Relaxed point defects in CsNdTe2 (R-3m)

Each is one defect in a periodic cell, named by the atoms that it adds and removes. Nearby atoms may have rearranged, and its site needn't be the most stable one. Unless it was free, the lattice is the bulk crystal's, which may come from another functional.

One Te vacancy (Cs12Nd12Te23, charge +2), relaxed in HSE06:
47
Lattice="-9.3297 2.6933 -8.9423 -2.3324 -9.4264 -8.9423 -11.6621 1.3466 8.9423" pbc="T T T"
Cs -11.66 -6.728 -17.873
Te -13.902 -5.437 -15.001
Nd -11.65 -3.694 -13.626
Te -7.051 -6.771 -11.698
Te -13.929 -2.715 -11.707
Te -9.392 -2.719 -11.702
Cs -18.665 -5.363 -8.964
Cs -4.685 -5.401 -8.955
Cs -7.02 -1.352 -8.951
Cs -11.635 -1.32 -8.939
Cs -14.073 -5.336 -8.819
Cs -9.258 -5.345 -8.818
Te -14.154 -0.088 -6.284
Te -9.318 -8.086 -6.197
Te -16.349 -4.048 -6.179
Te -11.665 -4.022 -6.198
Te -6.978 -4.028 -6.168
Te -21.073 -4.082 -6.078
Te -9.331 0.108 -6.059
Nd -11.981 1.165 -4.685
Nd -6.692 1.188 -4.683
Nd -11.636 -6.716 -4.486
Nd -6.99 -6.736 -4.475
Nd -18.674 -2.7 -4.453
Nd -9.332 -2.682 -4.475
Nd -16.261 -6.729 -4.444
Nd -14.037 -2.752 -4.448
Nd -4.675 -2.692 -4.413
Nd -16.401 1.344 -4.446
Te -9.318 -5.378 -2.768
Te -11.663 -1.296 -2.779
Te -6.99 -1.274 -2.762
Te -13.951 2.672 -2.78
Te -13.976 -5.393 -2.731
Te -16.349 -1.356 -2.74
Te -2.322 -1.339 -2.742
Te -18.657 2.716 -2.728
Cs -13.975 0.017 -0.09
Cs -11.644 -4.054 -0.022
Cs -7.044 -4.065 -0.038
Cs -4.63 0.014 0.001
Cs -9.326 -0.092 0.122
Te -13.995 -2.522 2.669
Te -16.184 1.267 2.662
Te -11.652 1.356 2.74
Te -9.351 -2.704 2.766
Nd -11.626 -1.286 4.5

One Te vacancy (Cs12Nd12Te23, charge +1, atomic moments summing to 0.3 μB), relaxed in HSE06:
47
Lattice="-9.3297 2.6933 -8.9423 -2.3324 -9.4264 -8.9423 -11.6621 1.3466 8.9423" pbc="T T T"
Cs -11.661 -6.729 -17.876
Te -13.9 -5.438 -15.019
Nd -11.647 -3.697 -13.626
Te -7.042 -6.772 -11.701
Te -13.923 -2.711 -11.697
Te -9.387 -2.713 -11.705
Cs -18.659 -5.355 -8.975
Cs -4.68 -5.404 -8.961
Cs -11.624 -1.318 -8.952
Cs -7.021 -1.349 -8.959
Cs -14.079 -5.332 -8.835
Cs -9.241 -5.335 -8.827
Te -14.144 -0.086 -6.302
Te -9.315 -8.087 -6.219
Te -16.359 -4.04 -6.179
Te -11.663 -4.025 -6.222
Te -6.968 -4.026 -6.176
Te -21.063 -4.085 -6.113
Te -9.324 0.107 -6.071
Nd -11.973 1.169 -4.68
Nd -6.687 1.186 -4.68
Nd -16.254 -6.729 -4.453
Nd -11.636 -6.716 -4.488
Nd -6.98 -6.734 -4.483
Nd -14.031 -2.754 -4.453
Nd -18.679 -2.708 -4.45
Nd -9.322 -2.679 -4.482
Nd -16.401 1.348 -4.455
Nd -4.652 -2.689 -4.426
Te -9.306 -5.374 -2.776
Te -11.659 -1.301 -2.789
Te -6.979 -1.277 -2.758
Te -13.955 2.677 -2.789
Te -13.971 -5.388 -2.712
Te -16.352 -1.356 -2.736
Te -2.302 -1.329 -2.744
Te -18.654 2.718 -2.716
Cs -7.049 -4.075 -0.067
Cs -13.953 0.025 -0.119
Cs -11.632 -4.055 -0.034
Cs -4.621 0.019 -0.011
Cs -9.325 -0.105 0.105
Te -13.98 -2.541 2.633
Te -16.183 1.278 2.634
Te -11.647 1.353 2.73
Te -9.345 -2.727 2.765
Nd -11.623 -1.288 4.489
